Relaxed structures: P-3m1 Ta2C(01-11) on F-43m CuBr(110)

5 cells of Ta2C(01-11) on 4 of CuBr(110), with [5-1-4-3] along [1-1-1]; the film is strained by +2.5% and +0.1% in the plane and −0.6% along its normal. The learned potential PET-MAD placed the film on the substrate, for up to three pairs of terminations. DFT then relaxed up to 6 Å on each side of the interface, with the rest of the substrate held and the rest of the film rigid, and the same atoms of each slab alone.

The interface (48 Br, 25 C, 48 Cu and 50 Ta atoms), relaxed in r2SCAN+rVV10:
171
Lattice="7.953 5.6236 0 -7.953 5.6236 0 0 0 48" pbc="T T F"
Br -3.954 3.847 7.366
Br 0.022 3.847 7.366
Br 3.999 3.847 7.366
Br 0.022 9.471 7.366
Cu -1.964 3.304 8.631
Cu 2.012 3.304 8.631
Cu -1.964 8.927 8.631
Cu 2.012 8.927 8.631
Cu -3.959 5.019 9.409
Cu 0.018 5.019 9.409
Cu 3.994 5.019 9.409
Cu 0.018 10.642 9.409
Br -5.949 6.626 9.51
Br -1.973 6.626 9.51
Br 2.004 6.626 9.51
Br 5.98 6.626 9.51
Cu -1.984 2.685 11.19
Cu 1.993 2.685 11.19
Cu -1.984 8.309 11.19
Cu 1.993 8.309 11.19
Br -3.971 4.041 11.613
Br 0.005 4.041 11.613
Br 3.982 4.041 11.613
Br 0.005 9.665 11.613
Cu 0 0 13.444
Br -1.988 1.406 13.444
Br 1.988 1.406 13.444
Cu -3.977 5.624 13.444
Cu 0 5.624 13.444
Cu 3.977 5.624 13.444
Br -1.988 7.03 13.444
Br 1.988 7.03 13.444
Cu -1.988 2.812 15.432
Cu 1.988 2.812 15.432
Br -3.977 4.218 15.432
Br 0 4.218 15.432
Br 3.976 4.218 15.432
Cu -1.988 8.435 15.432
Cu 1.988 8.435 15.432
Br 0 9.841 15.432
Cu 0 0 17.42
Br -1.988 1.406 17.42
Br 1.988 1.406 17.42
Cu -3.977 5.624 17.42
Cu 0 5.624 17.42
Cu 3.977 5.624 17.42
Br -1.988 7.03 17.42
Br 1.988 7.03 17.42
Cu -1.988 2.812 19.409
Cu 1.988 2.812 19.409
Br -3.977 4.218 19.409
Br 0 4.218 19.409
Br 3.976 4.218 19.409
Cu -1.988 8.435 19.409
Cu 1.988 8.435 19.409
Br 0 9.841 19.409
Cu 0 0 21.397
Br -1.988 1.406 21.397
Br 1.988 1.406 21.397
Cu -3.977 5.624 21.397
Cu 0 5.624 21.397
Cu 3.977 5.624 21.397
Br -1.988 7.03 21.397
Br 1.988 7.03 21.397
Cu -1.988 2.812 23.385
Cu 1.988 2.812 23.385
Br -3.977 4.218 23.385
Br 0 4.218 23.385
Br 3.976 4.218 23.385
Cu -1.988 8.435 23.385
Cu 1.988 8.435 23.385
Br 0 9.841 23.385
Cu -4.131 6.007 25.095
Cu 0.131 6.002 25.103
Br 1.702 1.429 25.441
Br 2.246 7.054 25.448
Br -2 7.161 25.382
Br -2.004 1.554 25.533
Cu 4.271 5.506 25.501
Cu 7.622 5.504 25.497
Cu -2.007 9.446 26.616
Br -3.793 4.396 26.915
Br -0.242 4.386 26.915
Br 3.614 3.873 27.142
Br 0.323 9.496 27.138
Cu 0.957 2.333 27.762
Cu 3.002 7.934 27.791
Cu -2.04 2.376 28.126
Br -2.017 6.743 29.146
Cu -0.291 3.666 29.245
Cu 2.412 3.891 29.221
Br 5.942 5.656 29.175
Br -5.294 6.576 29.166
Br 1.257 6.573 29.165
Cu 1.515 9.511 29.219
Cu -3.744 3.693 29.255
Ta -2.018 2.158 30.893
Ta 1.089 2.165 31.01
Ta -3.616 7.819 30.999
Ta -0.417 7.819 30.999
Ta 2.831 7.787 31.006
C 2.803 3.67 31.118
C 1.116 9.293 31.117
C -3.564 3.665 31.176
C -0.47 3.666 31.171
C -2.017 9.216 31.192
Ta -5.207 5.117 31.385
Ta -2.017 5.129 31.384
Ta 1.172 5.117 31.385
Ta 4.375 5.135 31.369
Ta -0.454 10.759 31.37
Ta -3.597 3.426 33.348
Ta -0.438 3.426 33.347
Ta 2.736 3.433 33.333
Ta 1.183 9.057 33.332
Ta -2.017 9.054 33.351
C -5.191 4.964 33.49
C -2.017 4.972 33.482
C 1.157 4.965 33.489
C 4.342 4.96 33.484
C -0.422 10.583 33.484
Ta 1.162 0.889 33.677
Ta -3.61 6.511 33.681
Ta -0.424 6.511 33.681
Ta 2.757 6.513 33.677
Ta 5.936 6.522 33.66
Ta -5.198 4.718 35.638
Ta -2.017 4.718 35.638
Ta 1.165 4.718 35.638
Ta 4.346 4.718 35.638
Ta -0.426 10.341 35.638
C -6.789 6.254 35.831
C -3.608 6.254 35.831
C -0.426 6.254 35.831
C 2.755 6.254 35.831
C 5.936 6.254 35.831
Ta -0.427 2.163 36.027
Ta 2.754 2.163 36.027
Ta -2.018 7.786 36.027
Ta 1.164 7.786 36.027
Ta 4.345 7.786 36.027
Ta -6.789 6.017 38.002
Ta -3.608 6.017 38.002
Ta -0.427 6.017 38.002
Ta 2.755 6.017 38.002
Ta 5.936 6.017 38.002
C -0.425 1.917 38.19
C -5.197 7.541 38.19
C -2.016 7.541 38.19
C 1.165 7.541 38.19
C 4.346 7.541 38.19
Ta -2.014 3.438 38.31
Ta 1.167 3.438 38.31
Ta 4.348 3.438 38.31
Ta -0.424 9.061 38.31
Ta 2.757 9.061 38.31
Ta -0.428 1.8 40.291
Ta -5.199 7.424 40.291
Ta -2.018 7.424 40.291
Ta 1.163 7.424 40.291
Ta 4.344 7.424 40.291
C -2.015 3.287 40.598
C 1.166 3.287 40.598
C 4.347 3.287 40.598
Ta -3.605 4.724 40.554
Ta -0.424 4.724 40.554
Ta 2.757 4.724 40.554
Ta 5.938 4.724 40.554
C -0.425 8.911 40.598
C 2.756 8.911 40.598
Ta 1.166 10.348 40.554

The strained slab of P-3m1 Ta2C(01-11) alone (25 C and 50 Ta atoms), relaxed in r2SCAN+rVV10:
75
Lattice="7.953 5.6236 0 -7.953 5.6236 0 0 0 23.04" pbc="T T F"
C -3.612 3.779 6.71
C -0.43 3.779 6.71
C 2.751 3.779 6.71
C -2.021 9.402 6.71
C 1.16 9.402 6.71
Ta -2.021 2.304 6.779
Ta 1.16 2.304 6.779
Ta -3.612 7.928 6.779
Ta -0.43 7.928 6.779
Ta 2.751 7.928 6.779
Ta -5.202 5.238 7.053
Ta -2.021 5.238 7.053
Ta 1.16 5.238 7.053
Ta 4.341 5.238 7.053
Ta -0.43 10.862 7.053
Ta -3.612 3.557 9.012
Ta -0.43 3.557 9.012
Ta 2.751 3.557 9.012
Ta -2.021 9.181 9.012
Ta 1.16 9.181 9.012
C -5.202 5.086 9.175
C -2.021 5.086 9.175
C 1.16 5.086 9.175
C 4.341 5.085 9.175
C -0.431 10.709 9.175
Ta 1.16 0.999 9.373
Ta -3.612 6.623 9.373
Ta -0.431 6.622 9.373
Ta 2.75 6.623 9.373
Ta 5.932 6.623 9.373
Ta -5.202 4.827 11.327
Ta -2.021 4.827 11.327
Ta 1.16 4.827 11.327
Ta 4.342 4.827 11.327
Ta -0.43 10.45 11.327
C -6.793 6.363 11.52
C -3.612 6.363 11.52
C -0.431 6.363 11.52
C 2.751 6.363 11.52
C 5.932 6.363 11.52
Ta -0.431 2.272 11.715
Ta 2.75 2.272 11.715
Ta -2.022 7.895 11.715
Ta 1.159 7.895 11.715
Ta 4.341 7.895 11.715
Ta -6.793 6.126 13.691
Ta -3.612 6.126 13.691
Ta -0.431 6.126 13.691
Ta 2.75 6.126 13.691
Ta 5.932 6.126 13.691
C -0.43 2.026 13.879
C 2.752 2.026 13.879
C -2.02 7.65 13.879
C 1.161 7.65 13.879
C 4.342 7.65 13.879
Ta -2.019 3.547 13.999
Ta 1.163 3.547 13.999
Ta 4.344 3.547 13.999
Ta -0.428 9.17 13.999
Ta 2.753 9.17 13.999
Ta -0.432 1.909 15.98
Ta -5.204 7.533 15.98
Ta -2.022 7.533 15.98
Ta 1.159 7.533 15.98
Ta 4.34 7.533 15.98
Ta -6.791 4.833 16.243
Ta -3.61 4.833 16.243
Ta -0.428 4.833 16.243
Ta 2.753 4.833 16.243
Ta 5.934 4.833 16.243
C -2.019 3.396 16.287
C 1.162 3.396 16.287
C 4.343 3.396 16.287
C -0.429 9.02 16.287
C 2.752 9.02 16.287
